Relaxed point defects in AsSbLi4Cu2S8 (P-4)

Each is one defect in a periodic cell, named by the atoms that it adds and removes. Nearby atoms may have rearranged, and its site needn't be the most stable one. Unless it was free, the lattice is the bulk crystal's, which may come from another functional.

One S vacancy (As4Cu8Li16S31Sb4, charge +2), loosely relaxed in r2SCAN:
63
Lattice="-11.1395 0 0 0 -11.1395 0 -5.5698 -5.5698 10.4426" pbc="T T T"
As -0.011 -5.6 0.002
As -5.545 -5.546 0.023
As -5.597 -0.015 0.011
S -1.244 -6.993 1.196
S -6.813 -1.363 1.242
S -1.234 -1.35 1.194
S -4.368 -9.83 1.255
S -6.742 -6.873 1.298
S -9.948 -4.288 1.278
S -4.334 -4.24 1.308
Li -2.77 -11.161 2.501
Cu -5.521 -8.352 2.532
Li -2.742 -5.604 2.514
Li -8.286 -5.516 2.51
Cu -5.559 -2.76 2.536
Cu -11.177 -2.742 2.468
Li -8.186 -11.23 2.69
Cu -11.404 -7.955 2.891
S -9.797 -12.62 3.778
S -4.178 -12.603 3.817
S -12.483 -9.663 3.818
S -6.921 -9.609 3.84
S -4.156 -7.062 3.814
S -9.686 -6.967 3.805
S -12.512 -4.072 3.805
S -6.932 -4.049 3.84
Sb -8.36 -13.896 5.208
Li -5.536 -11.124 5.239
Sb -13.909 -8.363 5.229
Sb -8.372 -8.35 5.228
Li -5.563 -5.586 5.226
Li -11.124 -5.528 5.218
Sb -2.792 -2.794 5.212
Li -11.15 -11.168 5.258
S -12.625 -12.551 6.639
S -7.061 -12.494 6.61
S -9.656 -9.767 6.635
S -12.578 -6.952 6.604
S -7.063 -6.96 6.644
S -4.065 -4.221 6.619
S -9.675 -4.125 6.643
S -4.025 -9.77 6.652
Li -5.589 -13.959 7.847
Li -11.161 -13.919 7.944
Cu -13.9 -11.177 7.941
Cu -8.353 -11.136 7.926
Li -11.15 -8.383 7.918
Li -5.595 -8.416 7.861
Cu -13.936 -5.656 7.915
Cu -8.464 -5.603 7.851
S -6.939 -15.569 9.054
S -15.41 -6.832 9.128
S -12.515 -15.531 9.172
S -15.416 -12.382 9.151
S -9.819 -12.344 9.185
S -12.468 -9.932 9.196
S -6.897 -9.931 9.186
S -9.812 -6.799 9.2
Li -13.672 -13.65 10.229
Li -8.388 -14.003 10.351
Li -13.975 -8.392 10.421
Li -8.4 -8.433 10.437
As -5.588 -5.561 10.387

One S vacancy (As4Cu8Li16S31Sb4), loosely relaxed in r2SCAN:
63
Lattice="-11.1395 0 0 0 -11.1395 0 -5.5698 -5.5698 10.4426" pbc="T T T"
As -5.593 -11.136 0.031
As -5.592 -5.587 0.001
Li -8.33 -2.781 0.026
Li -2.807 -2.837 0.01
Li -8.365 -8.368 0.059
S -4.333 -9.807 1.236
S -9.924 -4.249 1.243
S -1.25 -1.345 1.238
S -9.946 -9.848 1.271
S -6.79 -6.908 1.287
S -1.217 -6.932 1.251
S -4.354 -4.277 1.276
S -6.789 -1.317 1.306
Li -2.797 -11.145 2.53
Cu -11.119 -8.37 2.533
Cu -5.62 -8.419 2.531
Li -8.412 -5.622 2.537
Li -2.787 -5.622 2.522
Cu -11.166 -2.806 2.491
Cu -5.561 -2.806 2.528
Li -8.389 -11.131 2.585
S -9.803 -12.654 3.806
S -4.192 -12.635 3.815
S -12.538 -9.652 3.804
S -7.022 -9.665 3.818
S -9.717 -7.114 3.825
S -4.23 -7.095 3.811
S -12.529 -4.102 3.799
S -6.996 -4.09 3.79
Li -5.343 -5.335 5.016
Li -11.133 -5.679 5.14
Sb -13.873 -13.885 5.207
Li -11.06 -11.056 5.228
Li -5.644 -11.13 5.165
Sb -2.79 -8.365 5.218
Sb -8.388 -2.794 5.214
Sb -8.106 -8.125 5.366
S -12.588 -12.489 6.624
S -7.103 -12.543 6.636
S -4.098 -9.804 6.594
S -9.585 -9.673 6.558
S -12.635 -6.973 6.632
S -9.699 -4.252 6.583
S -4.031 -4.157 6.625
Li -11.138 -13.941 7.912
Li -5.522 -13.884 7.863
Cu -13.912 -11.128 7.929
Cu -8.401 -11.089 7.872
Li -11.103 -8.41 7.851
Cu -13.896 -5.568 7.914
Li -5.404 -8.508 8.069
Cu -8.632 -5.223 8.236
S -6.833 -15.488 9.082
S -12.476 -15.487 9.196
S -15.371 -12.364 9.183
S -9.829 -12.349 9.164
S -12.465 -9.901 9.18
S -6.922 -9.948 9.162
S -15.37 -6.793 9.159
S -9.851 -6.816 9.195
Li -8.332 -13.917 10.384
As -5.577 -11.156 10.442
As -5.574 -5.596 10.438

One S vacancy (As4Cu8Li16S31Sb4, charge +1, atomic moments summing to 0.8 μB), loosely relaxed in r2SCAN:
63
Lattice="-11.1395 0 0 0 -11.1395 0 -5.5698 -5.5698 10.4426" pbc="T T T"
As -5.585 -11.142 0.03
Li -8.352 -8.371 0.034
As -5.586 -5.581 0.002
Li -8.322 -2.77 0.025
Li -2.816 -2.83 0.031
S -4.319 -9.81 1.232
S -9.929 -4.231 1.24
S -1.24 -1.339 1.24
S -9.934 -9.847 1.257
S -6.784 -6.913 1.273
S -1.219 -6.892 1.268
S -4.358 -4.277 1.285
S -6.779 -1.315 1.312
Li -2.791 -11.152 2.529
Cu -11.18 -8.389 2.512
Cu -5.605 -8.43 2.521
Li -8.403 -5.61 2.503
Li -2.795 -5.599 2.544
Cu -11.163 -2.791 2.505
Cu -5.562 -2.807 2.534
Li -8.394 -11.153 2.56
S -9.799 -12.646 3.817
S -4.189 -12.634 3.811
S -12.519 -9.671 3.836
S -7.013 -9.663 3.794
S -9.774 -7.108 3.768
S -4.225 -7.109 3.803
S -12.526 -4.09 3.806
S -7 -4.091 3.793
Li -5.329 -5.324 5.006
Li -11.158 -5.659 5.149
Sb -13.876 -13.881 5.213
Li -5.635 -11.142 5.162
Sb -2.794 -8.363 5.227
Sb -8.387 -2.787 5.22
Li -11.087 -11.111 5.253
Sb -8.177 -8.152 5.299
S -12.596 -12.495 6.647
S -7.089 -12.543 6.633
S -4.096 -9.808 6.587
S -9.589 -9.681 6.571
S -12.64 -6.969 6.636
S -9.69 -4.264 6.579
S -4.028 -4.159 6.626
Li -11.126 -13.947 7.908
Li -5.516 -13.888 7.865
Cu -13.914 -11.125 7.934
Cu -8.399 -11.089 7.862
Li -11.12 -8.399 7.868
Cu -13.893 -5.56 7.924
Li -5.382 -8.523 8.092
Cu -8.631 -5.215 8.248
S -6.83 -15.482 9.089
S -12.46 -15.491 9.194
S -15.37 -12.361 9.186
S -9.82 -12.346 9.168
S -6.93 -9.956 9.175
S -12.464 -9.903 9.188
S -15.366 -6.783 9.166
S -9.84 -6.816 9.201
Li -8.325 -13.917 10.391
As -16.696 -11.148 10.439
As -5.578 -5.595 10.431

One S vacancy (As4Cu8Li16S31Sb4, charge +1, atomic moments summing to 0.7 μB), loosely relaxed in HSE06:
63
Lattice="-11.1395 0 0 0 -11.1395 0 -5.5698 -5.5698 10.4426" pbc="T T T"
As -5.599 -11.139 0.008
As -5.543 -5.548 0.005
S -4.355 -9.855 1.247
S -1.253 -6.96 1.178
S -6.825 -1.328 1.223
S -1.256 -1.327 1.175
S -6.749 -6.846 1.275
S -9.943 -4.314 1.257
S -4.326 -4.264 1.268
Li -2.766 -11.175 2.499
Cu -5.53 -8.352 2.529
Li -2.76 -5.606 2.517
Li -8.294 -5.523 2.503
Cu -11.189 -2.768 2.465
Cu -5.567 -2.765 2.525
Li -8.18 -11.248 2.709
Cu -11.388 -7.964 2.883
S -9.763 -12.634 3.795
S -4.156 -12.612 3.829
S -12.53 -9.669 3.826
S -4.143 -7.058 3.844
S -9.651 -6.973 3.83
S -12.546 -4.094 3.824
S -6.963 -4.072 3.846
S -6.955 -9.624 3.853
Sb -8.351 -13.902 5.186
Li -11.148 -11.172 5.236
Li -5.541 -11.142 5.228
Sb -13.914 -8.366 5.224
Sb -8.377 -8.364 5.225
Li -5.561 -5.582 5.233
Li -11.144 -5.547 5.214
Sb -2.797 -2.801 5.196
S -12.628 -12.582 6.595
S -7.064 -12.536 6.575
S -4.044 -9.758 6.605
S -9.668 -9.743 6.601
S -12.596 -6.988 6.588
S -7.057 -7.001 6.617
S -4.079 -4.181 6.596
S -9.678 -4.121 6.59
Cu -8.453 -5.597 7.846
Li -5.608 -13.968 7.85
Li -11.161 -13.933 7.912
Cu -13.905 -11.184 7.927
Cu -8.364 -11.151 7.907
Li -11.149 -8.38 7.909
Li -5.574 -8.417 7.876
Cu -13.958 -5.648 7.9
S -6.923 -15.568 9.091
S -12.492 -15.518 9.18
S -15.444 -12.41 9.158
S -9.856 -12.364 9.179
S -12.446 -9.927 9.198
S -6.875 -9.943 9.181
S -15.453 -6.844 9.152
S -9.859 -6.798 9.206
Li -13.641 -13.625 10.197
As -5.569 -16.683 10.421
Li -8.389 -14.001 10.351
As -5.578 -11.169 10.429
Li -13.983 -8.383 10.408
Li -8.37 -8.415 10.431

One S vacancy (As4Cu8Li16S31Sb4), loosely relaxed in HSE06:
63
Lattice="-11.1395 0 0 0 -11.1395 0 -5.5698 -5.5698 10.4426" pbc="T T T"
As -5.596 -11.135 0.001
As -10.985 -11.043 0.128
S -1.267 -6.925 1.191
S -4.312 -4.241 1.227
S -6.826 -1.317 1.233
S -1.236 -1.313 1.188
S -4.355 -9.859 1.253
S -6.743 -6.829 1.276
S -9.939 -4.3 1.261
Li -2.738 -11.194 2.477
Cu -5.544 -8.362 2.525
Li -2.785 -5.587 2.523
Li -8.299 -5.516 2.507
Cu -11.197 -2.766 2.477
Cu -5.565 -2.772 2.519
Li -8.266 -11.223 2.633
Cu -11.391 -7.967 2.864
S -9.755 -12.644 3.806
S -4.15 -12.617 3.83
S -12.543 -9.652 3.828
S -6.989 -9.646 3.82
S -9.651 -6.993 3.819
S -12.553 -4.107 3.834
S -6.957 -4.078 3.849
S -4.166 -7.057 3.853
Li -11.155 -11.182 5.219
Li -5.558 -11.147 5.207
Sb -13.928 -8.352 5.238
Sb -8.354 -8.365 5.247
Li -11.134 -5.553 5.216
Sb -8.36 -2.782 5.214
Sb -2.799 -2.815 5.21
Li -5.575 -5.583 5.276
S -12.626 -12.582 6.6
S -7.055 -12.54 6.581
S -9.685 -9.753 6.584
S -4.07 -9.757 6.599
S -12.605 -6.985 6.589
S -7.067 -7.004 6.638
S -9.653 -4.173 6.587
S -4.078 -4.176 6.619
Li -11.145 -13.967 7.893
Li -5.618 -13.979 7.905
Cu -13.916 -11.175 7.921
Cu -8.371 -11.16 7.898
Li -11.149 -8.367 7.906
Li -5.565 -8.377 7.925
Cu -13.965 -5.638 7.938
Cu -8.333 -5.555 7.939
S -12.5 -15.492 9.203
S -6.828 -15.529 9.194
S -15.436 -12.398 9.181
S -9.852 -12.38 9.179
S -6.879 -9.952 9.174
S -12.449 -9.924 9.19
S -15.457 -6.848 9.169
S -9.886 -6.771 9.167
Li -8.337 -14.042 10.349
Li -13.672 -13.65 10.251
As -5.578 -11.153 10.44
As -11.105 -11.112 10.43
Li -13.994 -8.335 10.381
Li -8.311 -8.305 10.409

One S vacancy (As4Cu8Li16S31Sb4, charge +2), relaxed in HSE06:
63
Lattice="-11.1395 0 0 0 -11.1395 0 -5.5698 -5.5698 10.4426" pbc="T T T"
Li -2.925 -8.319 0.014
As -11.136 -5.595 0.004
As -5.54 -5.544 0.014
Li -8.314 -2.918 0.065
S -4.372 -9.848 1.245
S -1.236 -6.962 1.189
S -6.82 -1.32 1.222
S -6.741 -6.838 1.29
S -9.915 -4.32 1.275
S -4.337 -4.277 1.311
S -1.218 -1.322 1.275
Cu -5.53 -8.341 2.543
Li -2.747 -5.611 2.523
Li -8.288 -5.541 2.532
Cu -11.126 -2.817 2.52
Cu -5.571 -2.75 2.533
Li -2.831 -11.079 2.566
Li -8.121 -11.254 2.756
Cu -11.377 -7.955 2.905
S -9.748 -12.6 3.817
S -4.154 -12.595 3.83
S -4.123 -7.06 3.839
S -12.545 -4.084 3.814
S -6.974 -4.054 3.838
S -12.508 -9.66 3.851
S -6.932 -9.615 3.881
S -9.641 -6.978 3.852
Sb -8.356 -13.902 5.208
Sb -13.909 -8.361 5.235
Li -11.142 -5.553 5.219
Li -5.569 -5.584 5.179
Sb -2.782 -2.779 5.199
Li -11.132 -11.154 5.277
Li -5.54 -11.141 5.258
Sb -8.348 -8.355 5.251
S -4.096 -4.175 6.549
S -12.622 -12.575 6.614
S -7.077 -12.53 6.608
S -4.027 -9.764 6.618
S -9.649 -9.731 6.612
S -12.587 -6.994 6.608
S -7.041 -6.973 6.623
S -9.709 -4.107 6.587
Li -5.527 -13.899 7.792
Li -5.569 -8.449 7.815
Cu -13.905 -5.566 7.82
Cu -8.503 -5.594 7.792
Li -11.156 -13.916 7.931
Cu -13.893 -11.18 7.944
Cu -8.346 -11.114 7.932
Li -11.127 -8.378 7.918
S -6.945 -15.524 9.094
S -12.494 -15.504 9.189
S -15.43 -12.395 9.174
S -9.847 -12.343 9.182
S -12.432 -9.919 9.203
S -6.853 -9.912 9.208
S -15.357 -6.762 9.187
S -9.843 -6.801 9.209
As -5.886 -5.882 10.108
Li -13.611 -13.59 10.197
Li -8.469 -8.496 10.417
As -11.165 -5.571 10.44
